Relaxed structures from a DFT study of an adlayer of CH3O on N/Ti-terminated TiN(100)

They can include metastable forms and reference structures, such as a clean host or a free molecule. Learned potentials proposed many of the starting structures, and made any amorphous part.

A slab (C11H33N48O11Ti48), relaxed in rev-vdW-DF2 with the first 48 atoms held:
151
Lattice="10.7848 0 0 -4.148 9.9552 0 0 0 25" pbc="T T F"
N 0.01 0 6
Ti 2.084 0.415 6
N 4.158 0.83 6
Ti 6.232 1.244 6
N 8.306 1.659 6
Ti -0.405 2.074 6
N 1.669 2.489 6
Ti 3.743 2.904 6
N 5.817 3.318 6
Ti 7.891 3.733 6
N -0.82 4.148 6
Ti 1.254 4.563 6
N 3.328 4.978 6
Ti 5.402 5.392 6
N 7.476 5.807 6
Ti -1.234 6.222 6
N 0.84 6.637 6
Ti 2.914 7.052 6
N 4.988 7.466 6
Ti 7.062 7.881 6
N -1.649 8.296 6
Ti 0.425 8.711 6
N 2.499 9.126 6
Ti 4.573 9.54 6
Ti 0.01 0 8.115
N 2.084 0.415 8.115
Ti 4.158 0.83 8.115
N 6.232 1.244 8.115
Ti 8.306 1.659 8.115
N -0.405 2.074 8.115
Ti 1.669 2.489 8.115
N 3.743 2.904 8.115
Ti 5.817 3.318 8.115
N 7.891 3.733 8.115
Ti -0.82 4.148 8.115
N 1.254 4.563 8.115
Ti 3.328 4.978 8.115
N 5.402 5.392 8.115
Ti 7.476 5.807 8.115
N -1.234 6.222 8.115
Ti 0.84 6.637 8.115
N 2.914 7.052 8.115
Ti 4.988 7.466 8.115
N 7.062 7.881 8.115
Ti -1.649 8.296 8.115
N 0.425 8.711 8.115
Ti 2.499 9.126 8.115
N 4.573 9.54 8.115
N 0.012 0.001 10.243
Ti 2.134 0.439 10.206
Ti 6.21 1.246 10.222
Ti -0.398 2.129 10.205
Ti 3.736 2.908 10.238
Ti 7.887 3.754 10.223
Ti 1.266 4.558 10.244
Ti 5.399 5.39 10.23
Ti -1.219 6.201 10.228
Ti 2.914 7.046 10.235
Ti 7.067 7.827 10.2
Ti 0.447 8.71 10.226
Ti 4.523 9.525 10.199
N 4.163 0.831 10.274
N 8.304 1.663 10.251
N 1.673 2.493 10.272
N 5.816 3.319 10.268
N -0.816 4.153 10.276
N 3.329 4.978 10.274
N 7.48 5.802 10.273
N 0.843 6.634 10.275
N 4.986 7.463 10.261
N -1.644 8.294 10.255
N 2.494 9.125 10.273
Ti 0.009 0.002 12.173
N 7.051 7.894 12.248
N 4.589 9.54 12.246
N 2.068 0.419 12.263
N 6.23 1.247 12.271
N -0.391 2.061 12.259
N 3.736 2.9 12.286
N 7.893 3.737 12.278
N 1.259 4.555 12.306
N 5.404 5.395 12.27
N -1.232 6.217 12.276
N 2.912 7.06 12.282
N 0.427 8.714 12.277
Ti 8.284 1.669 12.445
Ti -1.631 8.282 12.447
Ti 5.824 3.319 12.547
Ti 4.993 7.475 12.521
Ti 4.157 0.835 12.579
Ti 1.666 2.475 12.61
Ti -0.814 4.144 12.579
Ti 3.343 4.979 12.555
Ti 7.473 5.81 12.587
Ti 0.839 6.643 12.574
Ti 2.502 9.128 12.582
O 8.448 1.527 14.268
O 5.84 3.31 14.329
O 4.996 7.512 14.328
O -1.855 8.367 14.275
O 4.111 0.812 14.373
O 1.604 2.392 14.423
O -0.869 4.08 14.383
O 3.329 5.005 14.354
O 7.448 5.865 14.377
O 0.732 6.713 14.358
O 2.526 9.205 14.38
H 1.227 0.114 14.613
H -0.342 1.253 14.567
H 6.916 8.537 14.632
H 5.277 9.719 14.65
C 9.478 0.837 14.896
C -2.913 9.009 14.91
H 1.586 4.666 15.344
H 8.167 3.705 15.39
C 2.607 5.002 15.54
H 6.421 0.894 15.578
C -1.544 3.823 15.579
C 4.564 7.385 15.638
C 2.591 9.802 15.64
C 3.88 0.356 15.668
C 5.471 3.392 15.656
C 7.489 6.18 15.732
C 0.299 6.867 15.666
H -0.651 7.417 15.673
H 3.484 7.566 15.695
C 1.449 2.339 15.807
H 4.511 2.878 15.812
H 0.035 9.265 15.758
H 2.823 0.423 15.926
H 9.427 0.938 15.998
H 5.351 4.444 15.96
H 2.562 6.006 15.975
H 4.776 6.375 16.022
H -2.281 6.481 16.025
H 6.815 7.008 15.962
H -2.815 8.959 16.012
H 3.609 9.772 16.041
H 1.012 1.379 16.13
H -1.177 2.904 16.052
H 0.157 5.887 16.148
H 0.787 3.14 16.161
H 2.418 2.453 16.313
H 6.239 2.922 16.303
H 3.087 4.345 16.282
H -1.374 4.645 16.291
H 7.193 5.317 16.346
H 1.048 7.423 16.258
H 5.077 8.119 16.292
H 4.443 0.955 16.402
H 1.953 9.257 16.353

A slab (C11H33N48O11Ti48), relaxed in rev-vdW-DF2 with the first 48 atoms held:
151
Lattice="10.7848 0 0 -4.148 9.9552 0 0 0 25" pbc="T T F"
N 0.01 0 6
Ti 2.084 0.415 6
N 4.158 0.83 6
Ti 6.232 1.244 6
N 8.306 1.659 6
Ti -0.405 2.074 6
N 1.669 2.489 6
Ti 3.743 2.904 6
N 5.817 3.318 6
Ti 7.891 3.733 6
N -0.82 4.148 6
Ti 1.254 4.563 6
N 3.328 4.978 6
Ti 5.402 5.392 6
N 7.476 5.807 6
Ti -1.234 6.222 6
N 0.84 6.637 6
Ti 2.914 7.052 6
N 4.988 7.466 6
Ti 7.062 7.881 6
N -1.649 8.296 6
Ti 0.425 8.711 6
N 2.499 9.126 6
Ti 4.573 9.54 6
Ti 0.01 0 8.115
N 2.084 0.415 8.115
Ti 4.158 0.83 8.115
N 6.232 1.244 8.115
Ti 8.306 1.659 8.115
N -0.405 2.074 8.115
Ti 1.669 2.489 8.115
N 3.743 2.904 8.115
Ti 5.817 3.318 8.115
N 7.891 3.733 8.115
Ti -0.82 4.148 8.115
N 1.254 4.563 8.115
Ti 3.328 4.978 8.115
N 5.402 5.392 8.115
Ti 7.476 5.807 8.115
N -1.234 6.222 8.115
Ti 0.84 6.637 8.115
N 2.914 7.052 8.115
Ti 4.988 7.466 8.115
N 7.062 7.881 8.115
Ti -1.649 8.296 8.115
N 0.425 8.711 8.115
Ti 2.499 9.126 8.115
N 4.573 9.54 8.115
Ti 2.137 0.43 10.2
Ti 6.209 1.247 10.225
N 8.302 1.659 10.249
Ti -0.406 2.124 10.198
Ti 3.75 2.911 10.237
Ti 7.88 3.751 10.22
Ti 1.266 4.561 10.233
Ti 5.396 5.401 10.245
Ti -1.217 6.205 10.22
Ti 2.925 7.041 10.244
Ti 7.057 7.832 10.206
Ti 0.449 8.707 10.226
Ti 4.525 9.511 10.204
N -4.138 9.954 10.242
N 4.165 0.831 10.278
N 1.676 2.49 10.262
N 5.816 3.323 10.272
N -0.817 4.151 10.267
N 3.332 4.978 10.279
N 7.478 5.804 10.269
N 0.847 6.634 10.272
N 4.986 7.462 10.271
N -1.645 8.294 10.253
N 2.495 9.123 10.276
Ti 0.004 0.002 12.173
N -0.392 2.058 12.243
N 2.065 0.412 12.259
N 6.227 1.251 12.288
N 3.751 2.904 12.285
N 7.89 3.734 12.265
N 1.254 4.554 12.279
N 5.405 5.413 12.3
N -1.227 6.215 12.257
N 2.923 7.053 12.306
N 7.045 7.899 12.265
N 0.426 8.708 12.273
N 4.592 9.533 12.26
Ti 8.276 1.675 12.434
Ti 1.674 2.467 12.532
Ti 7.501 5.809 12.533
Ti -1.631 8.297 12.457
Ti 4.16 0.827 12.587
Ti 5.821 3.334 12.579
Ti -0.802 4.133 12.562
Ti 3.324 4.971 12.569
Ti 0.826 6.634 12.57
Ti 4.997 7.486 12.639
Ti 2.505 9.116 12.563
O 8.474 1.595 14.256
O 1.668 2.429 14.334
O 7.527 5.807 14.327
O -1.82 8.357 14.269
O 4.065 0.764 14.384
O 5.819 3.342 14.372
O -0.839 4.084 14.359
O 3.277 4.998 14.37
O 0.699 6.667 14.35
O 2.529 9.193 14.363
H 9.772 0.045 14.52
O 5.001 7.618 14.463
H -0.303 1.686 14.677
H 6.996 8.255 14.763
C 9.595 1.074 14.886
H -3.037 9.881 14.911
C -2.882 8.795 15.051
H 6.096 0.93 15.329
H 2.799 6.713 15.37
H 8.367 3.452 15.495
H 5.852 5.806 15.453
C 2.442 9.938 15.539
H 4.415 2.605 15.639
C 1.628 2.878 15.644
C -1.443 3.945 15.608
C 3.099 5.678 15.567
C 6.936 5.754 15.579
H -0.848 6.986 15.646
C 3.68 0.386 15.672
C 5.347 3.171 15.665
H 1.098 3.838 15.69
C 0.227 6.757 15.652
C 4.874 7.998 15.807
H -0.382 9.256 15.789
H 2.644 0.682 15.86
H 7.58 0.203 15.956
H 9.451 1.019 15.984
H 2.643 3.014 16.046
H 5.469 8.89 16.034
H 7.179 4.824 16.102
H -1.567 4.928 16.078
H 3.83 8.202 16.051
H -2.68 8.623 16.128
H 5.145 4.131 16.154
H 2.33 5.198 16.187
H 4.029 5.67 16.155
H 0.394 5.81 16.191
H 7.282 6.593 16.208
H 0.768 7.551 16.199
H 1.098 2.151 16.291
H 6.094 2.634 16.282
H -0.821 3.328 16.279
H 1.872 9.372 16.298
H 4.309 0.871 16.434
H 5.223 7.208 16.485

A slab (C11H33N48O11Ti48), relaxed in rev-vdW-DF2 with the first 48 atoms held:
151
Lattice="10.7848 0 0 -4.148 9.9552 0 0 0 25" pbc="T T F"
N 0.01 0 6
Ti 2.084 0.415 6
N 4.158 0.83 6
Ti 6.232 1.244 6
N 8.306 1.659 6
Ti -0.405 2.074 6
N 1.669 2.489 6
Ti 3.743 2.904 6
N 5.817 3.318 6
Ti 7.891 3.733 6
N -0.82 4.148 6
Ti 1.254 4.563 6
N 3.328 4.978 6
Ti 5.402 5.392 6
N 7.476 5.807 6
Ti -1.234 6.222 6
N 0.84 6.637 6
Ti 2.914 7.052 6
N 4.988 7.466 6
Ti 7.062 7.881 6
N -1.649 8.296 6
Ti 0.425 8.711 6
N 2.499 9.126 6
Ti 4.573 9.54 6
Ti 0.01 0 8.115
N 2.084 0.415 8.115
Ti 4.158 0.83 8.115
N 6.232 1.244 8.115
Ti 8.306 1.659 8.115
N -0.405 2.074 8.115
Ti 1.669 2.489 8.115
N 3.743 2.904 8.115
Ti 5.817 3.318 8.115
N 7.891 3.733 8.115
Ti -0.82 4.148 8.115
N 1.254 4.563 8.115
Ti 3.328 4.978 8.115
N 5.402 5.392 8.115
Ti 7.476 5.807 8.115
N -1.234 6.222 8.115
Ti 0.84 6.637 8.115
N 2.914 7.052 8.115
Ti 4.988 7.466 8.115
N 7.062 7.881 8.115
Ti -1.649 8.296 8.115
N 0.425 8.711 8.115
Ti 2.499 9.126 8.115
N 4.573 9.54 8.115
Ti 2.092 0.421 10.225
Ti 6.228 1.238 10.222
Ti -0.397 2.073 10.239
Ti 3.738 2.898 10.226
Ti 7.915 3.691 10.204
Ti 1.257 4.562 10.241
Ti 5.356 5.382 10.204
N 7.478 5.809 10.245
Ti -1.19 6.229 10.208
Ti 2.908 7.052 10.232
Ti 7.054 7.928 10.201
Ti 0.433 8.722 10.228
Ti 4.568 9.551 10.23
N 0.01 0.008 10.276
N 4.16 0.831 10.267
N 8.31 1.655 10.273
N 1.668 2.491 10.273
N 5.819 3.316 10.256
N -0.814 4.149 10.271
N 3.322 4.976 10.275
N 0.846 6.638 10.275
N 4.986 7.469 10.261
N -1.646 8.299 10.252
N 2.502 9.125 10.27
Ti 7.474 5.812 12.181
N 2.088 0.415 12.267
N 6.23 1.247 12.279
N -0.411 2.081 12.29
N 3.744 2.903 12.275
N 7.901 3.751 12.256
N 1.242 4.562 12.286
N 5.415 5.394 12.256
N -1.254 6.223 12.279
N 2.923 7.04 12.276
N 7.069 7.862 12.269
N 0.43 8.717 12.268
N 4.571 9.538 12.272
Ti 1.664 2.492 12.535
Ti 5.825 3.292 12.462
Ti 0.843 6.629 12.545
Ti 4.996 7.467 12.521
Ti -1.641 8.329 12.476
Ti 4.162 0.841 12.579
Ti 8.316 1.653 12.556
Ti -0.854 4.163 12.617
Ti 3.34 4.973 12.579
Ti 2.497 9.118 12.56
Ti -4.139 9.944 12.576
O 8.307 1.604 14.346
O 1.563 2.465 14.333
O 5.993 3.476 14.296
O 0.858 6.539 14.338
O 5.005 7.462 14.324
O -1.658 8.303 14.309
O 4.131 0.897 14.36
O -1.023 4.208 14.433
O 3.378 4.885 14.381
O 2.391 9.045 14.351
O 6.652 9.846 14.361
H 7.355 5.006 14.498
H 5.643 5.461 14.714
H -1.376 6.364 14.828
C 6.376 4.671 14.902
H 7.748 6.976 15.08
C -1.962 7.231 15.141
H -0.221 2.072 15.249
H 0.634 8.661 15.335
C 0.817 2.322 15.494
H 4.292 3.478 15.546
H 0.829 4.91 15.547
C 1.679 8.922 15.544
C 8.016 1.231 15.648
C 3.566 4.291 15.632
C 0.971 5.992 15.606
H 3.516 6.914 15.591
C 4.491 7.41 15.609
H 7.975 0.14 15.722
C 3.805 1.063 15.698
H 8.325 3.485 15.7
C -1.585 4.133 15.713
C 6.845 9.415 15.668
H 3.039 1.827 15.797
H 6.608 8.353 15.758
H 7.038 1.655 15.948
H 2.622 3.897 16.02
H 6.512 4.542 15.992
H 1.961 6.187 16.038
H 4.373 8.419 16.031
H -2.89 9.554 15.965
H 3.433 0.114 16.123
H 1.237 1.54 16.138
H 0.846 3.253 16.08
H -1.896 5.12 16.081
H 1.721 9.863 16.102
H -1.737 7.476 16.199
H 2.124 8.151 16.186
H 4.687 1.39 16.277
H 8.786 1.597 16.349
H 0.219 6.421 16.29
H 5.168 6.845 16.28
H 10.346 0.023 16.363
H -0.869 3.738 16.447
H 3.945 5.028 16.36

A slab (C12H36N48O12Ti48), relaxed in rev-vdW-DF2 with the first 48 atoms held:
156
Lattice="10.7848 0 0 -4.148 9.9552 0 0 0 25" pbc="T T F"
N 0.01 0 6
Ti 2.084 0.415 6
N 4.158 0.83 6
Ti 6.232 1.244 6
N 8.306 1.659 6
Ti -0.405 2.074 6
N 1.669 2.489 6
Ti 3.743 2.904 6
N 5.817 3.318 6
Ti 7.891 3.733 6
N -0.82 4.148 6
Ti 1.254 4.563 6
N 3.328 4.978 6
Ti 5.402 5.392 6
N 7.476 5.807 6
Ti -1.234 6.222 6
N 0.84 6.637 6
Ti 2.914 7.052 6
N 4.988 7.466 6
Ti 7.062 7.881 6
N -1.649 8.296 6
Ti 0.425 8.711 6
N 2.499 9.126 6
Ti 4.573 9.54 6
Ti 0.01 0 8.115
N 2.084 0.415 8.115
Ti 4.158 0.83 8.115
N 6.232 1.244 8.115
Ti 8.306 1.659 8.115
N -0.405 2.074 8.115
Ti 1.669 2.489 8.115
N 3.743 2.904 8.115
Ti 5.817 3.318 8.115
N 7.891 3.733 8.115
Ti -0.82 4.148 8.115
N 1.254 4.563 8.115
Ti 3.328 4.978 8.115
N 5.402 5.392 8.115
Ti 7.476 5.807 8.115
N -1.234 6.222 8.115
Ti 0.84 6.637 8.115
N 2.914 7.052 8.115
Ti 4.988 7.466 8.115
N 7.062 7.881 8.115
Ti -1.649 8.296 8.115
N 0.425 8.711 8.115
Ti 2.499 9.126 8.115
N 4.573 9.54 8.115
Ti 2.08 0.409 10.23
Ti 6.226 1.248 10.231
Ti -0.404 2.066 10.226
Ti 3.74 2.903 10.23
Ti 7.887 3.727 10.23
Ti 1.248 4.566 10.231
Ti 5.404 5.384 10.226
Ti -1.237 6.221 10.23
Ti 2.909 7.046 10.23
Ti 7.055 7.885 10.231
Ti 0.426 8.703 10.226
Ti 4.57 9.54 10.23
N 4.156 0.828 10.266
N 8.304 1.657 10.264
N 1.668 2.488 10.264
N 5.815 3.316 10.269
N -0.822 4.146 10.266
N 3.326 4.976 10.264
N 7.475 5.806 10.264
N 0.837 6.635 10.269
N 4.985 7.465 10.266
N -1.651 8.294 10.264
N 2.498 9.124 10.264
N -4.141 9.953 10.269
N 2.082 0.412 12.27
N 6.229 1.252 12.268
N -0.398 2.069 12.258
N 3.739 2.906 12.271
N 7.889 3.73 12.27
N 1.252 4.57 12.268
N 5.409 5.387 12.258
N -1.239 6.224 12.271
N 2.911 7.048 12.27
N 7.059 7.888 12.268
N 0.431 8.706 12.258
N 4.568 9.543 12.271
Ti 4.163 0.825 12.53
Ti 8.303 1.658 12.524
Ti 1.663 2.481 12.53
Ti -0.815 4.144 12.53
Ti 3.325 4.977 12.524
Ti 7.471 5.799 12.53
Ti 4.992 7.462 12.53
Ti -1.652 8.295 12.524
Ti 2.493 9.118 12.53
Ti 0.001 0.007 12.581
Ti 5.808 3.326 12.581
Ti 0.831 6.644 12.581
O 4.301 0.824 14.321
O 8.326 1.756 14.32
O 1.751 2.477 14.334
O -0.677 4.142 14.321
O 3.349 5.074 14.32
O 7.558 5.796 14.334
O 5.13 7.461 14.321
O -1.629 8.393 14.32
O 2.58 9.114 14.334
O 10.733 0.103 14.38
O 5.755 3.421 14.38
O 0.777 6.74 14.38
H 3.565 2.806 15.139
H -1.413 6.124 15.139
H 4.394 9.443 15.139
H 2.062 0.181 15.234
H 6.035 1.329 15.235
H 7.869 3.499 15.234
H 1.057 4.647 15.235
H 2.891 6.818 15.234
H 6.865 7.965 15.235
C 5.049 0.935 15.484
C 8.24 2.508 15.482
C 2.549 2.605 15.463
C 0.071 4.253 15.484
C 3.263 5.827 15.482
C -2.428 5.923 15.463
C 5.879 7.572 15.484
C -1.715 9.145 15.482
C 3.379 9.241 15.463
C -0.174 0.597 15.677
H 0.262 1.6 15.723
C 5.633 3.915 15.677
H 6.069 4.918 15.724
C 0.655 7.234 15.677
H 1.091 8.236 15.724
H 9.564 0.646 15.983
H 9.209 2.606 15.978
H 0.182 3.277 15.972
H 4.586 3.965 15.983
H 4.232 5.924 15.977
H 5.989 6.596 15.972
H -0.391 7.283 15.982
H -0.745 9.243 15.977
H 1.012 9.914 15.972
H 7.187 0.104 16.114
H 2.525 1.686 16.07
H 2.209 3.423 16.114
H 8.332 5.005 16.07
H -2.768 6.741 16.114
H 3.354 8.323 16.07
H 4.566 1.599 16.215
H 7.562 2.021 16.204
H -0.412 4.918 16.216
H 2.584 5.339 16.204
H 5.395 8.236 16.215
H -2.393 8.658 16.204
H 6.15 3.276 16.407
H 1.172 6.595 16.406
H -3.805 9.913 16.406

A slab (C12H36N48O12Ti48), relaxed in rev-vdW-DF2 with the first 48 atoms held:
156
Lattice="10.7848 0 0 -4.148 9.9552 0 0 0 25" pbc="T T F"
N 0.01 0 6
Ti 2.084 0.415 6
N 4.158 0.83 6
Ti 6.232 1.244 6
N 8.306 1.659 6
Ti -0.405 2.074 6
N 1.669 2.489 6
Ti 3.743 2.904 6
N 5.817 3.318 6
Ti 7.891 3.733 6
N -0.82 4.148 6
Ti 1.254 4.563 6
N 3.328 4.978 6
Ti 5.402 5.392 6
N 7.476 5.807 6
Ti -1.234 6.222 6
N 0.84 6.637 6
Ti 2.914 7.052 6
N 4.988 7.466 6
Ti 7.062 7.881 6
N -1.649 8.296 6
Ti 0.425 8.711 6
N 2.499 9.126 6
Ti 4.573 9.54 6
Ti 0.01 0 8.115
N 2.084 0.415 8.115
Ti 4.158 0.83 8.115
N 6.232 1.244 8.115
Ti 8.306 1.659 8.115
N -0.405 2.074 8.115
Ti 1.669 2.489 8.115
N 3.743 2.904 8.115
Ti 5.817 3.318 8.115
N 7.891 3.733 8.115
Ti -0.82 4.148 8.115
N 1.254 4.563 8.115
Ti 3.328 4.978 8.115
N 5.402 5.392 8.115
Ti 7.476 5.807 8.115
N -1.234 6.222 8.115
Ti 0.84 6.637 8.115
N 2.914 7.052 8.115
Ti 4.988 7.466 8.115
N 7.062 7.881 8.115
Ti -1.649 8.296 8.115
N 0.425 8.711 8.115
Ti 2.499 9.126 8.115
N 4.573 9.54 8.115
Ti 2.08 0.427 10.227
Ti 6.229 1.249 10.228
Ti -0.404 2.079 10.232
Ti 3.732 2.905 10.231
Ti 7.893 3.744 10.228
Ti 1.247 4.556 10.233
Ti 5.399 5.404 10.227
Ti -1.238 6.227 10.228
Ti 2.914 7.056 10.232
Ti 7.05 7.882 10.231
Ti 0.426 8.721 10.228
Ti 4.566 9.533 10.233
N 0.006 0.002 10.264
N 4.155 0.834 10.264
N 8.306 1.662 10.266
N 1.665 2.491 10.268
N 5.814 3.323 10.263
N -0.821 4.151 10.267
N 3.324 4.979 10.264
N 7.473 5.812 10.264
N 0.839 6.64 10.266
N 4.983 7.469 10.268
N -1.653 8.3 10.263
N 2.497 9.129 10.267
N 2.079 0.419 12.261
N 6.233 1.251 12.262
N -0.4 2.079 12.272
N 3.729 2.897 12.272
N 7.897 3.746 12.266
N 1.252 4.555 12.27
N 5.397 5.396 12.261
N -1.233 6.229 12.262
N 2.919 7.056 12.272
N 7.047 7.875 12.272
N 0.431 8.723 12.266
N 4.571 9.533 12.27
Ti 0.004 -0.001 12.517
Ti 4.142 0.834 12.539
Ti 8.309 1.668 12.525
Ti 5.816 3.321 12.515
Ti -0.816 4.164 12.544
Ti 3.323 4.977 12.517
Ti 7.46 5.812 12.539
Ti 0.842 6.645 12.525
Ti -1.651 8.298 12.515
Ti 2.502 9.142 12.544
Ti 1.662 2.48 12.616
Ti 4.98 7.457 12.616
O 4.097 0.724 14.344
O 8.437 1.689 14.318
O 5.849 3.174 14.304
O -0.714 4.239 14.344
O 3.379 4.914 14.311
O 7.415 5.702 14.344
O 0.971 6.667 14.318
O -1.617 8.151 14.304
O 2.604 9.217 14.344
O -4.087 9.892 14.311
O 1.668 2.398 14.417
O 4.986 7.376 14.417
H 6.155 1.33 15.031
H -1.312 6.307 15.031
H -0.551 2.057 15.149
H 2.768 7.034 15.149
H 7.978 3.934 15.151
H 0.512 8.912 15.151
H 3.661 3.189 15.328
H 1.06 4.424 15.3
H 6.98 8.167 15.327
H 4.379 9.401 15.3
C 5.998 2.336 15.401
C -1.469 7.314 15.401
C 9.212 1.857 15.457
C 3.711 4.265 15.487
C -0.006 4.412 15.53
C 7.551 4.884 15.463
C 1.745 6.835 15.457
C -3.755 9.243 15.487
C 3.312 9.389 15.53
C 0.084 9.862 15.463
C 1.767 2.047 15.766
H 4.727 4.522 15.806
C 5.085 7.024 15.766
H -2.739 9.5 15.806
H 2.671 1.462 15.94
H 6.577 4.703 15.936
H 5.99 6.44 15.94
H -0.89 9.681 15.936
H 7.186 0.37 16.031
H 5.101 2.357 16.039
H 6.846 2.639 16.031
H -0.28 5.347 16.031
H -2.365 7.334 16.039
H -0.62 7.617 16.03
H 9.192 0.967 16.099
H 0.897 1.466 16.086
H 8.835 2.69 16.07
H 1.726 5.945 16.099
H 4.216 6.444 16.086
H 1.368 7.668 16.07
H 4.887 0.367 16.222
H -0.218 3.603 16.242
H 8.205 5.345 16.222
H 3.101 8.581 16.241
H 3.018 4.553 16.301
H 6.337 9.53 16.301
H 1.815 2.933 16.411
H 5.133 7.911 16.411

A slab (C12H36N48O12Ti48), relaxed in rev-vdW-DF2 with the first 48 atoms held:
156
Lattice="10.7848 0 0 -4.148 9.9552 0 0 0 25" pbc="T T F"
N 0.01 0 6
Ti 2.084 0.415 6
N 4.158 0.83 6
Ti 6.232 1.244 6
N 8.306 1.659 6
Ti -0.405 2.074 6
N 1.669 2.489 6
Ti 3.743 2.904 6
N 5.817 3.318 6
Ti 7.891 3.733 6
N -0.82 4.148 6
Ti 1.254 4.563 6
N 3.328 4.978 6
Ti 5.402 5.392 6
N 7.476 5.807 6
Ti -1.234 6.222 6
N 0.84 6.637 6
Ti 2.914 7.052 6
N 4.988 7.466 6
Ti 7.062 7.881 6
N -1.649 8.296 6
Ti 0.425 8.711 6
N 2.499 9.126 6
Ti 4.573 9.54 6
Ti 0.01 0 8.115
N 2.084 0.415 8.115
Ti 4.158 0.83 8.115
N 6.232 1.244 8.115
Ti 8.306 1.659 8.115
N -0.405 2.074 8.115
Ti 1.669 2.489 8.115
N 3.743 2.904 8.115
Ti 5.817 3.318 8.115
N 7.891 3.733 8.115
Ti -0.82 4.148 8.115
N 1.254 4.563 8.115
Ti 3.328 4.978 8.115
N 5.402 5.392 8.115
Ti 7.476 5.807 8.115
N -1.234 6.222 8.115
Ti 0.84 6.637 8.115
N 2.914 7.052 8.115
Ti 4.988 7.466 8.115
N 7.062 7.881 8.115
Ti -1.649 8.296 8.115
N 0.425 8.711 8.115
Ti 2.499 9.126 8.115
N 4.573 9.54 8.115
Ti 2.089 0.41 10.231
Ti 6.224 1.242 10.226
Ti -0.405 2.071 10.23
Ti 3.739 2.897 10.23
Ti 7.896 3.729 10.231
Ti 1.246 4.561 10.226
Ti 5.402 5.389 10.23
Ti -1.239 6.216 10.23
Ti 2.919 7.047 10.231
Ti 7.053 7.879 10.226
Ti 0.425 8.708 10.23
Ti 4.569 9.534 10.23
N 4.156 0.826 10.269
N 8.305 1.656 10.266
N 1.668 2.486 10.264
N 5.816 3.317 10.264
N -0.821 4.145 10.269
N 3.327 4.974 10.266
N 7.475 5.804 10.264
N 0.838 6.635 10.264
N 4.986 7.463 10.269
N -1.651 8.293 10.266
N 2.498 9.123 10.264
N -4.139 9.954 10.264
N 2.091 0.415 12.268
N 6.224 1.249 12.258
N -0.402 2.071 12.271
N 3.74 2.9 12.27
N 7.898 3.734 12.268
N 1.246 4.567 12.258
N 5.405 5.389 12.271
N -1.237 6.219 12.27
N 2.92 7.052 12.268
N 7.053 7.885 12.258
N 0.428 8.708 12.271
N 4.57 9.537 12.27
Ti 8.299 1.662 12.53
Ti 1.669 2.485 12.524
Ti 5.811 3.31 12.53
Ti 3.321 4.98 12.53
Ti 7.476 5.804 12.524
Ti 0.833 6.629 12.53
Ti -1.656 8.299 12.53
Ti 2.498 9.122 12.524
Ti -4.144 9.947 12.53
Ti 4.167 0.824 12.582
Ti -0.81 4.142 12.582
Ti 4.997 7.46 12.582
O 10.75 0.071 14.334
O 8.242 1.788 14.322
O 1.75 2.544 14.319
O 5.773 3.39 14.334
O 3.264 5.106 14.321
O 7.558 5.863 14.319
O 0.795 6.708 14.333
O -1.713 8.424 14.321
O 2.58 9.181 14.319
O 4.275 0.81 14.381
O -0.703 4.129 14.381
O 5.103 7.447 14.38
H -0.435 1.873 15.139
H 5.37 5.19 15.138
H 0.395 8.509 15.138
H 2.237 0.262 15.238
H 3.535 2.793 15.235
H 8.045 3.581 15.239
H -1.442 6.111 15.235
H 3.067 6.899 15.239
H 4.365 9.429 15.234
C -0.224 0.859 15.463
C 8.053 2.518 15.485
C 2.477 2.755 15.482
C 5.583 4.177 15.463
C 3.075 5.836 15.485
C -2.5 6.073 15.482
C 0.606 7.496 15.463
C -1.903 9.155 15.485
C 3.307 9.391 15.482
C 4.774 0.885 15.68
H 5.523 1.681 15.732
C -0.205 4.204 15.68
H 0.543 5.001 15.734
C 5.603 7.521 15.679
H 6.352 8.317 15.732
H 7.171 0.368 15.977
H 7.106 2.25 15.967
H 0.255 3.26 15.979
H 2.193 3.687 15.976
H 2.127 5.567 15.965
H 6.061 6.577 15.979
H -2.784 7.005 15.977
H -2.85 8.886 15.965
H 1.082 9.896 15.981
H 9.726 0.48 16.073
H 0.664 0.864 16.111
H 4.749 3.798 16.073
H 6.471 4.185 16.11
H -0.229 7.117 16.073
H 1.494 7.502 16.111
H 2.287 1.941 16.205
H 8.847 2.321 16.221
H 8.095 5.259 16.205
H 3.868 5.639 16.221
H 3.117 8.578 16.205
H -1.109 8.958 16.221
H 3.98 1.105 16.408
H -0.999 4.419 16.408
H 4.809 7.739 16.408
